Relaxed structures: R32 Ni3Se2(10-11) on P6/mmm TaB2(10-11)

3 cells of Ni3Se2(10-11) on 4 of TaB2(10-11), with [1-210] along [1-210]; the film is strained by +3.4% and −3.8% in the plane and +0.4% along its normal. The learned potential PET-MAD placed the film on the substrate, for up to three pairs of terminations. DFT then relaxed up to 6 Å on each side of the interface, with the rest of the substrate held and the rest of the film rigid, and the same atoms of each slab alone.

The interface (48 B, 27 Ni, 18 Se and 24 Ta atoms), relaxed in r2SCAN+rVV10:
117
Lattice="6.1639 0 0 -3.082 8.5047 0 0 0 38.4" pbc="T T F"
B 0.002 1.838 7.397
B 3.084 1.838 7.397
B -1.539 6.091 7.397
B 1.543 6.091 7.397
B 1.542 2.491 7.672
B 4.624 2.491 7.672
B 0.001 6.744 7.672
B 3.083 6.744 7.672
Ta 1.542 0.058 7.803
Ta 4.624 0.058 7.803
Ta 0.001 4.311 7.803
Ta 3.083 4.311 7.803
B 1.542 3.587 9.438
B 4.624 3.587 9.438
B 0.001 7.839 9.438
B 3.083 7.839 9.438
Ta 0.002 1.771 9.794
Ta 3.083 1.771 9.794
Ta -1.54 6.023 9.794
Ta 1.543 6.023 9.794
B 0 4.177 10.117
B 3.082 4.177 10.117
B -1.541 8.43 10.117
B 1.541 8.43 10.117
B 1.541 1.073 11.508
B 4.623 1.073 11.508
B 0 5.325 11.508
B 3.082 5.325 11.508
Ta 1.541 3.482 11.851
Ta 4.623 3.482 11.851
Ta 0 7.734 11.851
Ta 3.082 7.734 11.851
B 0 1.632 12.199
B 3.082 1.632 12.199
B -1.541 5.884 12.199
B 1.541 5.884 12.199
B 0 2.749 13.585
B 3.082 2.749 13.585
B -1.541 7.001 13.585
B 1.541 7.001 13.585
Ta 1.548 0.921 13.922
Ta 4.633 0.911 13.913
Ta 0.003 5.161 13.922
Ta 3.089 5.166 13.925
B 1.545 3.318 14.274
B 4.624 3.318 14.277
B 0.004 7.566 14.288
B 3.086 7.568 14.276
B 0.012 0.203 15.666
B 3.091 0.202 15.676
B -1.531 4.467 15.659
B 1.555 4.462 15.663
Ta -0.002 2.615 15.984
Ta 3.098 2.616 15.993
Ta -1.533 6.872 15.989
Ta 1.559 6.862 16.006
B 4.632 0.768 16.348
B 1.55 0.777 16.381
B 0.008 5.032 16.36
B 3.099 5.038 16.375
B 4.635 1.927 17.716
B 0.015 6.168 17.791
B 1.536 1.887 17.875
B 3.094 6.147 17.916
Ta -0.008 0.065 18.033
Ta 3.087 0.064 18.031
Ta -1.511 4.34 17.997
Ta 1.558 4.291 18.012
B 0.003 2.521 18.396
B 3.091 2.473 18.401
B -1.519 6.742 18.48
B 1.536 6.656 18.49
Ni 4.656 1.976 19.691
Ni -1.544 7.924 20.211
Ni 1.442 5.407 20.435
Se 2.161 3.196 20.533
Se 5.476 0.055 20.642
Se -0.873 5.725 20.578
Ni 0.563 1.789 21.448
Ni 0.588 7.405 21.497
Ni 3.669 4.519 21.601
Se 2.197 0.4 22.53
Ni 4.469 1.047 22.527
Ni -1.687 6.702 22.549
Se -0.882 3.181 22.646
Ni 1.36 3.891 22.629
Se 2.176 6.06 22.664
Se 5.28 0.249 24.656
Ni 4.488 2.433 24.695
Se 2.192 3.072 24.671
Ni 1.4 5.281 24.714
Se -0.895 5.931 24.652
Ni -1.661 8.135 24.654
Ni 0.59 1.731 25.73
Ni 3.672 4.566 25.73
Ni 0.59 7.401 25.73
Se 2.199 0.406 26.793
Ni 4.492 1.03 26.778
Se -0.883 3.241 26.793
Ni 1.41 3.865 26.778
Se 2.199 6.076 26.793
Ni -1.672 6.7 26.778
Se 5.254 0.239 28.846
Ni 4.515 2.509 28.85
Se 2.172 3.074 28.846
Ni 1.433 5.344 28.85
Se -0.91 5.909 28.846
Ni -1.649 8.179 28.85
Ni 0.546 1.716 29.958
Ni 3.628 4.551 29.958
Ni 0.546 7.386 29.958
Ni 4.313 1.071 30.812
Ni 1.231 3.906 30.812
Ni -1.851 6.741 30.812
Se 2.133 0.336 31.097
Se -0.949 3.171 31.097
Se 2.133 6.006 31.097

The strained slab of R32 Ni3Se2(10-11) alone (27 Ni and 18 Se atoms), relaxed in r2SCAN+rVV10:
45
Lattice="6.1639 0 0 -3.082 8.5047 0 0 0 24" pbc="T T F"
Se 5.22 0.318 6.646
Se 2.138 3.153 6.646
Se -0.944 5.988 6.646
Ni 4.33 2.419 6.911
Ni 1.248 5.254 6.911
Ni -1.834 8.089 6.911
Ni 0.562 1.764 7.769
Ni 3.644 4.599 7.769
Ni 0.562 7.434 7.769
Se 2.186 0.408 8.884
Ni 4.508 0.991 8.869
Se -0.896 3.243 8.884
Ni 1.426 3.826 8.869
Se 2.186 6.078 8.884
Ni -1.656 6.661 8.869
Se 5.293 0.237 10.931
Se 2.211 3.072 10.931
Se -0.871 5.906 10.931
Ni 4.508 2.438 10.953
Ni 1.426 5.273 10.953
Ni -1.656 8.108 10.953
Ni 0.603 1.724 12.003
Ni 3.685 4.559 12.003
Ni 0.603 7.394 12.003
Se 2.212 0.4 13.066
Ni 4.505 1.024 13.051
Se -0.87 3.234 13.066
Ni 1.423 3.859 13.051
Se 2.212 6.069 13.066
Ni -1.659 6.694 13.051
Se 5.267 0.233 15.12
Ni 4.528 2.503 15.123
Se 2.185 3.067 15.12
Ni 1.446 5.338 15.123
Se -0.897 5.902 15.12
Ni -1.636 8.173 15.123
Ni 0.559 1.71 16.232
Ni 3.641 4.545 16.232
Ni 0.559 7.379 16.232
Ni 4.326 1.065 17.085
Ni 1.244 3.9 17.085
Ni -1.838 6.734 17.085
Se 2.146 0.33 17.37
Se -0.936 3.164 17.37
Se 2.146 5.999 17.37
